Relaxed structures: I4/mmm WSi2(001) on P4/mbm Hf3Si2(100)

5 cells of WSi2(001) on 2 of Hf3Si2(100), with [2-10] along [010]; the film is strained by +1.8% and −2.5% in the plane and +0.3% along its normal. The learned potential PET-MAD placed the film on the substrate, for up to three pairs of terminations. DFT then relaxed up to 6 Å on each side of the interface, with the rest of the substrate held and the rest of the film rigid, and the same atoms of each slab alone.

The interface (24 Hf, 46 Si and 15 W atoms), relaxed in r2SCAN+rVV10:
85
Lattice="0 6.9865 0 -7.2888 0 0 0 0 38.4" pbc="T T F"
Si -7.288 2.727 6.794
Si -3.643 2.727 6.794
Hf -5.468 4.595 7.199
Hf -1.823 4.595 7.199
Hf -5.468 1.242 8.112
Hf -1.823 1.242 8.112
Si -3.645 6.122 8.445
Si 0 6.122 8.445
Hf -3.646 3.494 9.396
Hf -0.002 3.494 9.396
Si -3.644 0.864 10.188
Si 0 0.864 10.188
Hf -5.467 5.783 10.554
Hf -1.823 5.783 10.554
Hf -5.467 2.263 11.634
Hf -1.822 2.263 11.634
Si -3.644 4.357 11.969
Si 0 4.357 11.969
Hf -3.644 0 12.834
Hf 0 0 12.834
Si -3.644 2.629 13.698
Si 0 2.629 13.698
Hf -5.467 4.703 14.044
Hf -1.822 4.703 14.044
Hf -5.466 1.222 15.155
Hf -1.819 1.225 15.151
Si -7.285 6.125 15.475
Si -3.65 6.13 15.472
Hf -3.641 3.508 16.337
Hf -0.008 3.478 16.316
Si -7.281 0.895 17.246
Si -3.642 0.936 17.223
Hf -5.453 5.79 17.536
Hf -1.843 5.786 17.511
Hf -5.461 2.335 18.761
Hf -1.817 2.357 18.776
Si -7.276 4.35 18.846
Si -3.611 4.366 18.968
Hf -0.035 6.85 19.748
Hf -3.591 0.007 19.795
Si -3.467 2.508 21.101
Si -4.971 5.258 21.122
Si -0.212 3.946 21.175
Si -5.846 1.233 21.265
Si -1.805 6.734 21.549
W -1.06 1.913 22.512
W -5.422 3.274 22.562
W -2.529 4.584 22.557
W -6.883 6.059 22.583
W -3.972 0.445 22.676
Si -6.194 1.176 23.845
Si -3.232 2.537 23.838
Si -0.339 3.958 23.84
Si -4.67 5.337 23.842
Si -1.779 6.739 23.91
Si -3.986 0.466 25.201
Si -1.055 1.871 25.167
Si -5.424 3.254 25.183
Si -2.522 4.636 25.163
Si -6.869 6.041 25.185
W -6.159 1.158 26.477
W -3.244 2.555 26.477
W -0.328 3.953 26.477
W -4.701 5.35 26.477
W -1.786 6.747 26.477
Si -3.972 0.458 27.772
Si -1.057 1.855 27.772
Si -5.43 3.253 27.772
Si -2.515 4.65 27.772
Si -6.888 6.047 27.772
Si -6.157 1.157 29.08
Si -3.241 2.555 29.08
Si -0.326 3.952 29.08
Si -4.699 5.349 29.08
Si -1.784 6.746 29.08
W -3.971 0.46 30.328
W -1.056 1.857 30.328
W -5.429 3.254 30.328
W -2.514 4.652 30.328
W -6.887 6.049 30.328
Si -6.156 1.157 31.62
Si -3.24 2.555 31.62
Si -0.325 3.952 31.62
Si -4.698 5.349 31.62
Si -1.782 6.746 31.62

The strained slab of I4/mmm WSi2(001) alone (30 Si and 15 W atoms), relaxed in r2SCAN+rVV10:
45
Lattice="0 6.9865 0 -7.2888 0 0 0 0 24" pbc="T T F"
Si -6.157 1.19 6.877
Si -3.241 2.587 6.877
Si -0.326 3.984 6.877
Si -4.699 5.381 6.877
Si -1.784 6.779 6.877
W -3.97 0.491 8.114
W -1.055 1.888 8.114
W -5.428 3.285 8.114
W -2.513 4.683 8.114
W -6.886 6.08 8.114
Si -6.157 1.19 9.395
Si -3.242 2.587 9.395
Si -0.326 3.984 9.395
Si -4.699 5.381 9.395
Si -1.784 6.779 9.395
Si -3.971 0.491 10.706
Si -1.056 1.889 10.706
Si -5.429 3.286 10.706
Si -2.514 4.683 10.706
Si -6.887 6.081 10.706
W -6.158 1.19 11.999
W -3.243 2.588 11.999
W -0.327 3.985 11.999
W -4.701 5.382 11.999
W -1.785 6.779 11.999
Si -3.971 0.49 13.294
Si -1.056 1.888 13.294
Si -5.429 3.285 13.294
Si -2.514 4.682 13.294
Si -6.887 6.079 13.294
Si -6.156 1.19 14.602
Si -3.24 2.587 14.602
Si -0.325 3.984 14.602
Si -4.698 5.381 14.602
Si -1.783 6.779 14.602
W -3.97 0.492 15.85
W -1.055 1.889 15.85
W -5.428 3.287 15.85
W -2.513 4.684 15.85
W -6.886 6.081 15.85
Si -6.155 1.19 17.142
Si -3.239 2.587 17.142
Si -0.324 3.984 17.142
Si -4.697 5.381 17.142
Si -1.782 6.779 17.142

The interface (24 Hf, 46 Si and 15 W atoms), relaxed in r2SCAN+rVV10:
85
Lattice="0 6.9865 0 -7.2888 0 0 0 0 38.4" pbc="T T F"
Hf -5.47 1.184 6.943
Hf -1.825 1.184 6.943
Si -3.647 6.174 7.183
Si -0.002 6.174 7.183
Hf -3.647 3.489 7.949
Hf -0.003 3.489 7.949
Si -3.646 0.877 8.899
Si -0.002 0.877 8.899
Hf -5.468 5.804 9.252
Hf -1.823 5.804 9.252
Hf -5.468 2.3 10.266
Hf -1.823 2.3 10.266
Si -3.645 4.351 10.625
Si -0.001 4.351 10.625
Hf -3.648 6.985 11.507
Hf -0.004 6.985 11.507
Si -3.644 2.629 12.348
Si 0 2.629 12.348
Hf -5.467 4.703 12.694
Hf -1.822 4.703 12.694
Hf -5.467 1.21 13.767
Hf -1.822 1.21 13.767
Si -3.644 6.122 14.113
Si 0 6.122 14.113
Hf -7.286 3.48 14.957
Hf -3.645 3.487 14.958
Si -3.637 0.852 15.856
Si -0.009 0.862 15.865
Hf -5.473 5.834 16.198
Hf -1.821 5.808 16.209
Hf -5.443 2.269 17.207
Hf -1.852 2.28 17.257
Si -7.264 4.354 17.509
Si -3.67 4.382 17.521
Hf -3.558 6.968 18.682
Hf -0.078 6.951 18.689
Si -0.014 2.62 19.165
Si -3.7 2.562 19.302
Hf -1.852 4.576 19.434
Hf -5.473 4.63 19.491
Si -1.847 1.095 20.909
Si -5.041 6.775 21.058
Si -6.293 2.637 21.244
Si -0.265 5.488 21.188
Si -3.505 3.95 21.291
W -7.042 0.552 22.434
W -4.112 1.808 22.383
W -1.244 3.297 22.411
W -2.664 6.092 22.383
W -5.581 4.676 22.512
Si -1.942 1.19 23.656
Si -6.302 2.591 23.744
Si -3.379 3.981 23.732
Si -0.525 5.397 23.702
Si -4.847 6.77 23.701
Si -7.046 0.49 25.033
Si -4.123 1.878 25.021
Si -1.21 3.279 25.02
Si -2.671 6.094 25.017
Si -5.59 4.693 25.058
W -1.94 1.192 26.327
W -6.314 2.589 26.327
W -3.398 3.986 26.327
W -0.483 5.383 26.327
W -4.856 6.781 26.327
Si -7.042 0.492 27.622
Si -4.127 1.889 27.622
Si -1.211 3.286 27.622
Si -5.585 4.683 27.622
Si -2.669 6.081 27.622
Si -1.938 1.191 28.93
Si -6.311 2.588 28.93
Si -3.396 3.985 28.93
Si -0.48 5.383 28.93
Si -4.854 6.78 28.93
W -7.041 0.493 30.178
W -4.126 1.891 30.178
W -1.21 3.288 30.178
W -5.583 4.685 30.178
W -2.668 6.082 30.178
Si -1.937 1.191 31.471
Si -6.31 2.588 31.471
Si -3.395 3.985 31.471
Si -0.479 5.383 31.471
Si -4.852 6.78 31.471

The interface (24 Hf, 46 Si and 15 W atoms), relaxed in r2SCAN+rVV10:
85
Lattice="0 6.9865 0 -7.2888 0 0 0 0 38.4" pbc="T T F"
Hf -3.645 0.05 6.852
Hf -0.001 0.05 6.852
Si -3.645 2.673 7.599
Si -0.001 2.673 7.599
Hf -5.468 4.725 7.986
Hf -1.824 4.725 7.986
Hf -5.466 1.208 9.028
Hf -1.822 1.208 9.028
Si -3.644 6.121 9.376
Si 0 6.121 9.376
Hf -3.646 3.501 10.237
Hf -0.001 3.501 10.237
Si -3.644 0.863 11.107
Si 0.001 0.863 11.107
Hf -5.467 5.775 11.453
Hf -1.823 5.775 11.453
Hf -5.467 2.283 12.512
Hf -1.822 2.283 12.512
Si -3.644 4.357 12.858
Si 0 4.357 12.858
Hf -3.644 0 13.722
Hf 0 0 13.722
Si -3.644 2.629 14.586
Si 0 2.629 14.586
Hf -1.829 4.684 14.932
Hf -5.463 4.701 14.953
Hf -5.46 1.186 15.991
Hf -1.837 1.208 16.004
Si -3.613 6.108 16.347
Si -0.036 6.107 16.343
Hf -0.012 3.479 17.235
Hf -3.608 3.482 17.26
Si -0.018 0.846 18.016
Si -3.644 0.843 18.05
Hf -5.483 5.79 18.313
Hf -1.765 5.778 18.65
Hf -5.511 2.112 19.461
Hf -1.794 2.228 19.517
Si -3.761 4.464 19.848
Si -7 4.25 19.852
Si -5.635 5.83 21.136
Si -2.686 0.167 21.181
Si -7.232 1.381 21.339
Si -1.48 4.342 21.346
Si -4.074 2.83 21.453
W -6.421 3.629 22.499
W -4.975 0.811 22.557
W -2.023 2.226 22.637
W -3.538 5.052 22.556
W -0.623 6.372 22.648
Si -5.728 5.698 23.832
Si -2.779 0.122 23.858
Si -7.134 1.522 23.857
Si -4.258 2.934 23.881
Si -1.305 4.295 23.886
Si -4.965 0.809 25.181
Si -2.057 2.215 25.203
Si -6.43 3.619 25.183
Si -3.515 5.022 25.19
Si -0.605 6.415 25.189
W -2.787 0.124 26.487
W -7.16 1.521 26.487
W -4.244 2.918 26.487
W -1.329 4.315 26.487
W -5.702 5.713 26.487
Si -4.973 0.821 27.783
Si -2.058 2.218 27.783
Si -6.431 3.615 27.783
Si -3.515 5.013 27.783
Si -0.6 6.41 27.783
Si -2.784 0.123 29.09
Si -7.158 1.52 29.09
Si -4.242 2.917 29.09
Si -1.327 4.315 29.09
Si -5.7 5.712 29.09
W -4.972 0.823 30.339
W -2.057 2.22 30.339
W -6.43 3.617 30.339
W -3.514 5.014 30.339
W -0.599 6.412 30.339
Si -2.783 0.123 31.631
Si -7.157 1.52 31.631
Si -4.241 2.917 31.631
Si -1.326 4.315 31.631
Si -5.699 5.712 31.631
